Relaxed structures from a DFT study of interstitial C near the interface of SiO2 on 4H-SiC(1-100)

They can include metastable forms and reference structures, such as a clean host or a free molecule. Learned potentials proposed many of the starting structures, and made any amorphous part.

A periodic cell (C81H4O69Si112, charge +1, net moment 1 μB), relaxed in r2SCAN:
266
Lattice="12.3112 0 0 0 10.0772 0 -0.1149 0.7693 25.09" pbc="T T T"
Si 4.532 5.296 0.145
C 4.607 7.21 0.133
Si 7.625 5.184 0.163
C 7.762 7.089 0.183
C 1.492 7.201 0.216
H 3.038 10.051 0.156
Si 10.748 5.161 0.313
Si 1.48 5.31 0.282
C 10.743 7.053 0.347
C 6.077 4.596 1.031
Si 6.164 7.793 1.027
Si 6.098 2.713 1.119
Si 12.294 2.67 1.137
Si 3.029 2.802 1.101
C 9.156 4.56 1.105
C 12.296 4.554 1.14
Si 3.058 7.782 1.102
C 6.169 9.676 1.142
Si 9.185 2.716 1.21
C 3.036 4.695 1.157
Si 9.216 7.779 1.173
Si 12.281 7.779 1.156
C 3.045 9.65 1.18
C 9.193 9.674 1.163
C 12.235 9.658 1.175
Si 1.499 0.214 2.018
Si 4.595 0.225 2
C 1.529 2.105 2.013
C 4.553 2.123 1.992
Si 7.666 0.211 2.07
Si 10.724 0.205 2.077
C 7.632 2.107 2.058
C 10.743 2.1 2.06
Si 6.113 5.24 2.842
C 6.151 7.139 2.834
Si 9.185 5.233 2.883
Si 12.27 5.22 2.904
Si 3.042 5.272 2.911
C 9.21 7.13 2.927
C 12.283 7.122 2.919
C 3.055 7.16 2.898
Si 1.51 2.723 3.793
Si 4.571 2.733 3.78
Si 7.651 2.727 3.816
Si 10.74 2.722 3.82
C 1.493 4.612 3.784
C 4.586 4.624 3.773
C 7.651 4.615 3.769
C 10.724 4.61 3.799
Si 1.51 7.77 3.793
Si 4.606 7.777 3.755
Si 7.668 7.761 3.784
Si 10.748 7.752 3.815
C 7.667 9.649 3.834
C 10.735 9.64 3.842
C 1.501 9.656 3.806
C 4.598 9.665 3.79
Si 3.049 0.207 4.676
Si 6.123 0.219 4.69
Si 9.203 0.201 4.722
Si 12.28 0.201 4.707
C 3.046 2.1 4.691
C 6.106 2.112 4.696
C 9.197 2.1 4.714
C 12.282 2.099 4.701
Si 1.466 5.245 5.532
Si 4.584 5.257 5.532
Si 7.679 5.251 5.533
Si 10.73 5.242 5.579
C 1.506 7.14 5.58
C 7.674 7.144 5.567
C 10.745 7.132 5.595
C 4.603 7.153 5.557
C 3.002 4.608 6.372
C 6.138 4.62 6.409
Si 3.055 7.777 6.443
Si 6.146 7.798 6.436
Si 3.029 2.717 6.461
Si 6.125 2.727 6.471
Si 9.206 2.722 6.487
Si 12.271 2.718 6.472
C 9.197 4.614 6.479
C 12.263 4.609 6.479
Si 9.212 7.762 6.478
Si 12.278 7.756 6.486
C 9.211 9.65 6.501
C 12.28 9.643 6.491
C 3.047 9.658 6.468
C 6.131 9.674 6.471
C 1.493 2.088 7.359
C 4.579 2.111 7.377
C 7.66 2.102 7.367
C 10.748 2.101 7.395
Si 1.503 10.269 7.37
Si 4.587 10.259 7.359
Si 7.675 10.283 7.374
Si 10.751 10.278 7.392
Si 2.892 5.297 8.073
Si 6.26 5.372 8.097
C 3.041 7.157 8.237
C 6.199 7.21 8.216
Si 9.214 5.24 8.268
Si 12.251 5.227 8.269
C -0.036 7.118 8.277
C 9.223 7.131 8.263
C 4.572 4.927 8.691
Si 1.482 2.683 9.131
Si 7.659 2.714 9.137
C 1.509 4.585 9.137
C 7.627 4.618 9.125
Si 4.637 7.694 9.148
C 4.6 9.598 9.146
Si 4.563 2.468 9.2
Si 10.752 2.716 9.188
C 10.729 4.606 9.211
Si 1.499 7.749 9.151
Si 7.714 7.78 9.161
Si 10.741 7.755 9.183
C 1.491 9.619 9.154
C 7.7 9.649 9.155
C 10.761 9.645 9.177
C 4.646 4.232 9.807
C 2.99 1.962 9.976
C 6.15 2.029 10.034
C 9.198 2.091 10.031
Si 3.037 10.163 10.043
Si 6.155 10.223 10.034
C -0.017 2.102 10.115
Si -0.022 10.272 10.092
Si 9.23 10.284 10.06
Si 1.511 5.239 10.927
Si 7.662 5.246 10.904
C 1.538 7.123 10.931
C 7.698 7.142 10.947
Si 10.741 5.253 11.021
C 4.695 7.072 10.972
C 10.728 7.146 10.991
Si 4.738 5.22 11.363
Si 3.032 2.672 11.661
Si 6.104 2.663 11.806
Si 9.232 2.676 11.809
C 3.017 4.571 11.835
C 9.157 4.554 11.801
Si 3.119 7.675 11.804
Si -0.018 7.759 11.815
C 3.085 9.539 11.827
C 6.155 9.663 11.801
C 9.241 9.688 11.848
Si -0.003 2.748 11.942
C -0.021 4.646 11.932
Si 6.204 7.8 11.867
Si 9.2 7.814 11.889
C -0.007 9.621 11.886
C 6.309 4.537 12.052
C 4.523 2.081 12.633
C 1.613 2.031 12.685
C 7.65 2.091 12.689
C 10.752 2.081 12.728
Si 1.571 10.204 12.717
Si 4.602 10.259 12.688
Si 7.681 10.306 12.71
Si 10.78 10.285 12.807
O 8.82 4.902 13.205
O 3.272 6.897 13.259
O 12.246 7.098 13.315
Si 2.941 5.322 13.547
O 6.406 7.463 13.487
O 8.992 7.54 13.515
Si 0.057 5.501 13.637
Si 7.303 4.401 13.659
H 10.678 2.47 13.754
O 2.115 2.516 13.985
O 7.43 2.779 13.974
H 4.635 9.8 14.091
Si 3.759 2.762 14.176
O 1.723 9.699 14.241
O 7.635 9.687 14.217
O 1.519 5.245 14.277
O 3.994 4.395 14.378
Si 7.681 8.057 14.37
O 10.839 9.815 14.371
O 11.336 5.074 14.793
O 6.779 5.082 14.988
O 4.204 2.059 15.529
O 2.795 7.729 15.749
Si 1.757 8.983 15.69
Si 11.194 9.398 15.907
O 7.668 7.771 15.958
O 0.234 8.495 15.971
O 10.993 3.073 16.446
Si 11.285 4.664 16.363
O 5.07 6.405 16.429
Si 6.112 5.161 16.465
O 9.956 8.663 16.596
O 11.523 0.601 16.811
Si 3.992 7.521 16.842
O 2.271 10.088 16.767
Si 4.176 2.835 16.958
O 5.468 3.777 16.994
O 10.046 5.424 17.047
O 2.93 3.861 17.083
O 0.401 4.926 17.128
O 4.617 9.026 17.108
Si 8.521 8.341 17.265
Si 11.684 2.028 17.474
O 7.337 5.314 17.46
O 0.922 2.426 17.703
Si 3.574 10.141 17.747
Si 1.503 3.935 17.825
O 4.141 1.57 17.973
O 7.774 9.631 17.955
Si 8.792 5.538 18.07
O 3.26 7.082 18.222
O 8.728 7.155 18.384
O 11.024 2.148 18.936
O 8.95 4.362 19.189
O 3.167 9.571 19.208
O 1.783 4.352 19.357
Si 8.025 10.206 19.491
Si 3.332 7.991 19.567
O 9.602 9.797 19.593
O 7.898 1.787 19.777
O 4.821 7.767 20.143
Si 8.577 3.236 20.335
O 11.693 8.145 20.324
Si 11.287 2.148 20.537
O 2.087 7.565 20.477
O 7.02 9.316 20.462
Si 10.68 9.369 20.717
Si 1.195 4.339 20.863
O 0.207 3.07 21.015
O 11.557 10.702 21.029
O 9.91 2.758 21.128
O 0.366 5.726 21.071
Si 0.601 7.332 21.063
Si 6.117 8.067 21.055
O 6.94 6.674 21.222
O 7.789 4.172 21.441
O 2.442 4.151 21.919
O 9.672 8.985 21.916
Si 7.804 5.648 22.146
O 9.242 6.433 22.34
O 5.5 8.348 22.519
O 0.606 7.913 22.56
Si 9.373 7.905 23.044
O 2.935 8.975 23.09
Si 2.747 4.518 23.463
Si 1.403 8.808 23.619
Si 4.473 8.943 23.588
O 4.098 5.431 23.729
O 7.306 5.48 23.697
O 0.772 10.324 23.669
O 4.96 10.51 23.721
O 7.643 0.917 23.841
O 10.492 0.887 23.871
O 1.462 5.435 23.878
O 7.998 8.261 23.883
H 10.687 5.51 23.995
O 10.649 8.149 24.023
Si 6.168 1.136 24.532
Si 11.982 1.055 24.542
O 2.86 3.275 24.548
Si 9.068 1.224 24.579
O 5.957 2.745 24.733
O -0.095 2.674 24.75
O 9.076 2.845 24.801

A periodic cell (C81H4O69Si112, charge +1, net moment 1 μB), relaxed in r2SCAN:
266
Lattice="12.3112 0 0 0 10.0772 0 -0.1149 0.7693 25.09" pbc="T T T"
Si 4.536 5.266 0.149
C 4.611 7.179 0.139
Si 7.629 5.158 0.167
C 7.767 7.062 0.19
C 1.495 7.171 0.221
H 3.042 10.015 0.158
Si 10.754 5.132 0.319
Si 1.484 5.281 0.287
C 10.748 7.024 0.355
C 6.082 4.564 1.034
Si 6.169 7.761 1.034
Si 12.298 2.64 1.136
Si 6.104 2.68 1.115
Si 3.032 2.77 1.095
C 9.161 4.529 1.106
C 12.301 4.525 1.148
Si 3.061 7.749 1.108
C 6.174 9.644 1.143
Si 9.192 2.685 1.204
C 3.04 4.663 1.16
Si 9.22 7.748 1.181
Si 12.286 7.749 1.163
C 3.049 9.617 1.183
C 9.199 9.643 1.163
C 12.239 9.627 1.176
Si 1.502 0.182 2.019
Si 4.599 0.19 2
C 1.532 2.074 2.007
C 4.557 2.088 1.982
C 7.641 2.073 2.049
Si 7.672 0.177 2.069
Si 10.729 0.175 2.078
C 10.748 2.071 2.059
Si 6.117 5.204 2.846
C 6.154 7.103 2.839
Si 3.046 5.237 2.916
Si 9.19 5.2 2.888
Si 12.278 5.19 2.915
C 3.058 7.124 2.903
C 9.213 7.096 2.936
C 12.288 7.09 2.928
Si 1.512 2.691 3.786
Si 4.575 2.691 3.77
Si 7.66 2.69 3.804
Si 10.745 2.692 3.818
C 1.503 4.581 3.8
C 4.59 4.583 3.776
C 7.654 4.579 3.773
C 10.729 4.581 3.805
Si 1.516 7.735 3.803
Si 4.608 7.738 3.76
Si 7.67 7.723 3.793
Si 10.752 7.722 3.821
C 1.502 9.622 3.805
C 4.6 9.624 3.789
C 7.676 9.61 3.832
C 10.74 9.611 3.842
Si 3.05 0.165 4.675
Si 6.131 0.167 4.687
Si 9.208 0.171 4.72
Si 12.284 0.174 4.707
C 3.044 2.06 4.671
C 6.12 2.061 4.666
C 9.203 2.07 4.709
C 12.286 2.072 4.698
Si 4.586 5.213 5.537
Si 7.679 5.211 5.542
Si 1.48 5.212 5.555
Si 10.735 5.216 5.585
C 1.51 7.104 5.594
C 4.601 7.107 5.56
C 7.672 7.101 5.581
C 10.748 7.107 5.604
Si 3.037 2.672 6.433
Si 6.133 2.668 6.427
C 3.022 4.573 6.409
C 6.135 4.566 6.408
Si 9.211 2.696 6.481
Si 12.277 2.697 6.469
C 9.2 4.587 6.485
C 12.269 4.589 6.489
Si -0.029 7.736 6.491
Si 3.059 7.728 6.461
Si 6.136 7.728 6.456
Si 9.21 7.736 6.482
C -0.027 9.623 6.49
C 3.042 9.604 6.465
C 6.144 9.603 6.47
C 9.215 9.624 6.499
C 4.591 1.992 7.263
Si 4.593 10.197 7.329
C 1.502 2.072 7.351
C 7.662 2.073 7.354
C 10.752 2.084 7.39
Si 1.509 10.252 7.367
Si 7.676 10.252 7.368
Si 10.754 10.261 7.388
Si 2.947 5.245 8.135
Si 6.204 5.242 8.126
Si 9.208 5.23 8.269
Si 12.258 5.227 8.273
C -0.033 7.119 8.288
C 3.067 7.106 8.274
C 6.141 7.101 8.255
C 9.21 7.121 8.271
C 4.548 4.447 8.75
Si 4.593 2.552 9.011
Si 1.492 2.695 9.12
Si 7.666 2.705 9.124
C 7.632 4.602 9.137
C 4.604 9.601 9.137
C 7.683 9.634 9.15
Si 10.756 2.713 9.178
C 1.506 4.595 9.154
C 10.73 4.607 9.209
Si 4.627 7.704 9.186
Si 1.512 7.751 9.16
Si 7.684 7.752 9.165
Si 10.735 7.755 9.183
C 1.508 9.633 9.156
C 10.762 9.643 9.174
C 3.058 2.051 9.918
C 6.116 2.09 9.981
C 9.2 2.085 10.02
C 4.693 4.535 10.05
Si 3.059 10.225 10.024
Si 6.145 10.271 10.014
C -0.008 2.109 10.105
Si -0.019 10.28 10.087
Si 9.225 10.277 10.051
Si 1.501 5.275 10.941
Si 7.655 5.272 10.916
C 1.532 7.158 10.947
Si 10.738 5.271 11.014
C 4.681 7.195 11.05
C 7.684 7.167 10.96
C 10.72 7.164 10.993
Si 3.064 2.733 11.624
Si 4.738 5.399 11.559
Si 6.079 2.733 11.768
Si 9.23 2.697 11.79
C 9.159 4.576 11.793
Si -0.03 7.786 11.82
Si 3.091 7.756 11.836
C 3.078 9.615 11.823
C 6.16 9.733 11.793
C 9.237 9.708 11.845
Si -0.005 2.776 11.924
C 3.003 4.63 11.865
C -0.031 4.673 11.936
Si 9.193 7.836 11.893
Si 6.211 7.884 11.885
C -0.009 9.648 11.888
C 6.32 4.601 12.102
C 1.621 2.085 12.647
C 4.524 2.138 12.626
C 7.637 2.138 12.659
C 10.75 2.106 12.716
Si 1.567 10.261 12.709
Si 4.603 10.323 12.682
Si 7.682 10.355 12.698
Si 10.775 10.311 12.8
O 8.855 4.911 13.207
O 3.232 6.948 13.286
O 12.221 7.123 13.319
O 6.399 7.532 13.502
O 8.983 7.567 13.521
Si 2.896 5.372 13.582
Si 0.024 5.526 13.644
H 10.673 2.503 13.739
Si 7.339 4.424 13.678
O 2.109 2.578 13.947
O 7.438 2.799 13.959
H 4.639 9.855 14.083
Si 3.75 2.816 14.16
O 7.648 9.741 14.21
O 1.725 9.755 14.236
O 1.48 5.283 14.31
O 3.974 4.452 14.389
Si 7.684 8.112 14.377
O 10.828 9.841 14.365
O 11.306 5.094 14.8
O 6.818 5.108 15.009
O 4.181 2.101 15.512
O 2.795 7.771 15.744
Si 1.757 9.025 15.681
Si 11.191 9.421 15.898
O 7.668 7.816 15.962
O 0.237 8.526 15.953
Si 11.262 4.683 16.37
O 5.069 6.441 16.405
O 10.973 3.092 16.455
Si 6.11 5.196 16.468
O 9.962 8.681 16.598
O 11.522 0.624 16.801
Si 3.995 7.558 16.83
O 2.267 10.121 16.77
Si 4.162 2.87 16.945
O 5.455 3.81 16.978
O 10.016 5.44 17.045
O 2.914 3.895 17.071
O 0.377 4.949 17.137
O 4.619 9.062 17.098
Si 8.527 8.366 17.272
Si 11.676 2.045 17.474
O 7.306 5.356 17.497
O 0.913 2.45 17.694
Si 3.574 10.172 17.744
Si 1.49 3.959 17.821
O 4.135 1.605 17.96
O 7.779 9.654 17.963
Si 8.776 5.561 18.083
O 3.27 7.111 18.211
O 8.732 7.18 18.391
O 11.022 2.147 18.939
O 8.943 4.375 19.193
O 3.178 9.596 19.206
O 1.784 4.362 19.353
Si 8.025 10.216 19.503
Si 3.337 8.013 19.562
O 9.601 9.804 19.609
O 7.897 1.795 19.784
O 4.822 7.78 20.144
Si 8.575 3.244 20.337
O 11.696 8.152 20.325
Si 11.286 2.153 20.54
O 2.086 7.584 20.464
O 7.022 9.321 20.47
Si 10.681 9.371 20.729
Si 1.199 4.342 20.859
O 0.209 3.074 21.009
O 11.553 10.709 21.04
O 9.912 2.77 21.128
O 0.373 5.731 21.063
Si 0.606 7.336 21.057
Si 6.122 8.067 21.057
O 6.947 6.673 21.216
O 7.781 4.169 21.443
O 2.445 4.144 21.913
O 9.678 8.972 21.927
Si 7.802 5.644 22.148
O 9.244 6.419 22.342
O 5.508 8.326 22.526
O 0.61 7.897 22.561
Si 9.38 7.888 23.051
O 2.941 8.945 23.095
Si 2.749 4.497 23.461
Si 1.409 8.783 23.625
Si 4.478 8.915 23.596
O 4.1 5.407 23.731
O 7.304 5.469 23.696
O 0.782 10.3 23.675
O 4.962 10.483 23.726
O 7.649 0.886 23.841
O 10.498 0.855 23.871
O 1.462 5.409 23.881
O 8.006 8.239 23.893
H 10.695 5.483 24.001
O 10.657 8.124 24.032
Si 11.986 1.027 24.544
Si 6.173 1.105 24.533
O 2.862 3.249 24.541
Si 9.074 1.193 24.578
O -0.094 2.646 24.748
O 5.964 2.716 24.728
O 9.086 2.815 24.795

A periodic cell (C81H4O69Si112, charge +2), relaxed in r2SCAN:
266
Lattice="12.3112 0 0 0 10.0772 0 -0.1149 0.7693 25.09" pbc="T T T"
C 4.605 7.192 0.139
Si 7.621 5.169 0.167
Si 4.53 5.279 0.151
C 7.76 7.073 0.189
C 1.49 7.182 0.222
H 3.037 10.028 0.158
Si 10.744 5.143 0.321
Si 1.48 5.293 0.288
C 10.74 7.035 0.354
C 6.074 4.578 1.044
Si 6.162 7.775 1.029
Si 6.096 2.695 1.12
Si 12.291 2.651 1.133
Si 3.027 2.784 1.1
C 9.149 4.542 1.117
C 12.295 4.536 1.149
Si 3.056 7.763 1.102
C 6.166 9.658 1.145
Si 9.183 2.698 1.208
C 3.036 4.676 1.169
Si 9.212 7.761 1.176
Si 12.28 7.761 1.157
C 3.043 9.631 1.183
C 12.231 9.639 1.175
C 9.191 9.656 1.163
Si 1.494 0.194 2.013
Si 4.593 0.205 1.997
C 1.524 2.086 2.01
C 4.551 2.104 1.994
Si 7.665 0.191 2.066
Si 10.722 0.187 2.073
C 7.632 2.087 2.059
C 10.741 2.082 2.06
C 6.148 7.118 2.842
Si 6.108 5.22 2.852
Si 9.178 5.215 2.892
Si 12.269 5.202 2.908
Si 3.043 5.253 2.921
C 3.052 7.14 2.905
C 9.206 7.11 2.936
C 12.281 7.102 2.926
Si 1.502 2.701 3.782
Si 4.569 2.71 3.777
Si 7.652 2.705 3.81
Si 10.738 2.704 3.814
C 1.496 4.591 3.8
C 4.585 4.601 3.8
C 7.64 4.594 3.794
C 10.722 4.592 3.803
Si 1.507 7.749 3.793
Si 7.665 7.739 3.786
Si 10.745 7.735 3.814
Si 4.603 7.755 3.754
C 1.494 9.634 3.805
C 4.595 9.642 3.792
C 7.668 9.626 3.835
C 10.733 9.623 3.842
Si 3.041 0.177 4.667
Si 6.125 0.19 4.682
Si 9.203 0.184 4.717
Si 12.276 0.184 4.702
C 3.035 2.073 4.676
C 6.111 2.087 4.687
C 9.197 2.082 4.714
C 12.278 2.082 4.701
Si 1.461 5.228 5.542
Si 4.581 5.239 5.558
Si 7.67 5.228 5.558
Si 10.729 5.228 5.572
C 1.502 7.117 5.59
C 4.598 7.127 5.565
C 7.67 7.117 5.581
C 10.743 7.117 5.6
Si 3.015 2.681 6.429
Si 6.132 2.69 6.448
C 3.01 4.582 6.411
Si 3.05 7.74 6.449
Si 6.139 7.759 6.435
Si 9.21 2.705 6.481
Si 12.265 2.704 6.467
C 6.109 4.593 6.49
C 9.201 4.598 6.485
C 12.258 4.597 6.488
Si 9.211 7.749 6.479
Si 12.274 7.745 6.487
C 3.034 9.617 6.464
C 6.139 9.63 6.468
C 9.211 9.635 6.5
C 12.277 9.631 6.491
C 4.577 2.021 7.271
Si 4.584 10.204 7.317
C 1.491 2.076 7.357
C 7.66 2.083 7.361
C 10.746 2.09 7.398
Si 1.498 10.254 7.366
Si 7.676 10.264 7.366
Si 10.749 10.267 7.391
Si 2.804 5.256 8.11
Si 6.366 5.333 8.165
C 6.171 7.162 8.241
Si 9.256 5.238 8.261
Si 12.224 5.231 8.269
C -0.038 7.12 8.285
C 3.057 7.098 8.262
C 9.22 7.129 8.27
C 4.203 4.285 8.897
Si 4.547 2.413 9.038
Si 1.459 2.678 9.126
Si 7.676 2.702 9.126
C 7.725 4.596 9.143
C 4.594 9.613 9.128
Si 10.75 2.709 9.187
C 1.441 4.579 9.162
C 10.735 4.603 9.224
Si 1.502 7.746 9.162
Si 4.624 7.723 9.158
Si 7.71 7.778 9.172
Si 10.739 7.759 9.191
C 1.497 9.624 9.156
C 10.759 9.644 9.179
C 7.688 9.652 9.153
C 5.072 4.927 9.553
C 3.015 2.014 9.945
C 6.098 2.096 9.979
C 9.196 2.084 10.035
Si 3.039 10.188 10.038
Si 6.145 10.26 10.017
C -0.022 2.096 10.119
Si -0.027 10.27 10.098
Si 9.23 10.28 10.062
Si 1.508 5.257 10.938
Si 7.696 5.26 10.908
C 1.533 7.141 10.943
Si 10.75 5.267 11.033
C 4.678 7.182 10.994
C 7.695 7.154 10.952
C 10.726 7.158 11
Si 4.753 5.359 11.365
Si 3.059 2.707 11.643
Si 6.079 2.693 11.772
Si 9.235 2.69 11.809
C 3.076 4.609 11.775
C 9.167 4.567 11.812
Si 3.094 7.728 11.823
Si -0.024 7.775 11.829
C 3.078 9.586 11.825
C 6.156 9.71 11.786
C 9.238 9.702 11.849
Si -0.005 2.764 11.941
C -0.014 4.659 11.938
Si 9.2 7.83 11.901
Si 6.216 7.855 11.872
C -0.008 9.636 11.894
C 6.293 4.571 12.002
C 4.526 2.103 12.624
C 1.624 2.07 12.663
C 7.634 2.122 12.655
C 10.752 2.095 12.732
Si 1.567 10.24 12.722
Si 4.603 10.29 12.688
Si 7.68 10.336 12.701
Si 10.776 10.299 12.816
O 8.798 4.917 13.205
O 3.286 6.919 13.254
O 12.246 7.109 13.323
Si 2.964 5.338 13.524
O 6.399 7.509 13.483
O 8.982 7.558 13.521
Si 7.276 4.423 13.646
Si 0.063 5.512 13.646
H 10.677 2.487 13.757
O 7.381 2.8 13.936
O 2.125 2.554 13.959
H 4.641 9.82 14.086
Si 3.768 2.782 14.172
O 1.541 5.251 14.242
O 1.73 9.735 14.241
O 7.632 9.722 14.207
O 4.015 4.415 14.352
Si 7.677 8.093 14.379
O 10.827 9.821 14.371
O 11.35 5.079 14.8
O 6.742 5.111 14.959
O 4.206 2.073 15.519
O 2.798 7.753 15.737
Si 1.76 9.005 15.693
Si 11.19 9.406 15.912
O 7.659 7.802 15.959
O 0.236 8.511 15.956
Si 11.294 4.675 16.377
O 5.065 6.42 16.429
O 10.993 3.086 16.453
Si 6.107 5.178 16.457
O 9.954 8.666 16.598
O 11.522 0.614 16.802
Si 3.987 7.539 16.841
O 2.272 10.105 16.773
Si 4.18 2.845 16.956
O 5.472 3.789 16.979
O 2.933 3.869 17.07
O 0.414 4.937 17.128
O 10.06 5.443 17.057
O 4.617 9.041 17.105
Si 8.518 8.353 17.275
O 7.357 5.317 17.417
Si 11.685 2.035 17.478
O 0.924 2.433 17.697
Si 1.511 3.939 17.827
Si 3.577 10.153 17.754
O 4.148 1.582 17.969
O 7.772 9.643 17.96
Si 8.794 5.544 18.069
O 3.25 7.101 18.216
O 8.716 7.16 18.384
O 11.026 2.143 18.938
O 8.936 4.365 19.185
O 3.173 9.582 19.214
O 1.797 4.347 19.358
Si 8.021 10.209 19.501
Si 3.329 8 19.57
O 9.597 9.792 19.602
O 7.896 1.788 19.784
O 4.818 7.765 20.143
Si 8.574 3.238 20.335
O 11.69 8.143 20.329
Si 11.286 2.147 20.541
O 2.083 7.576 20.477
O 7.016 9.314 20.466
Si 10.676 9.366 20.725
Si 1.201 4.333 20.861
O 0.212 3.065 21.012
O 11.548 10.702 21.039
O 9.912 2.768 21.126
O 0.372 5.721 21.063
Si 0.599 7.327 21.061
Si 6.116 8.063 21.055
O 6.941 6.671 21.224
O 7.784 4.167 21.445
O 2.444 4.142 21.921
O 9.671 8.975 21.925
Si 7.798 5.641 22.15
O 9.238 6.419 22.353
O 5.5 8.336 22.523
O 0.601 7.891 22.566
Si 9.371 7.893 23.049
O 2.932 8.953 23.096
Si 2.748 4.501 23.463
Si 1.4 8.789 23.619
Si 4.471 8.926 23.589
O 4.097 5.413 23.74
O 7.298 5.469 23.703
O 0.772 10.305 23.673
O 4.952 10.495 23.729
O 7.639 0.901 23.842
O 10.489 0.869 23.872
O 1.462 5.414 23.888
O 7.998 8.251 23.895
H 10.679 5.485 24.006
O 10.648 8.133 24.032
Si 11.979 1.037 24.537
Si 6.163 1.119 24.531
Si 9.065 1.207 24.575
O 2.861 3.258 24.551
O -0.099 2.656 24.749
O 5.954 2.729 24.736
O 9.075 2.828 24.801
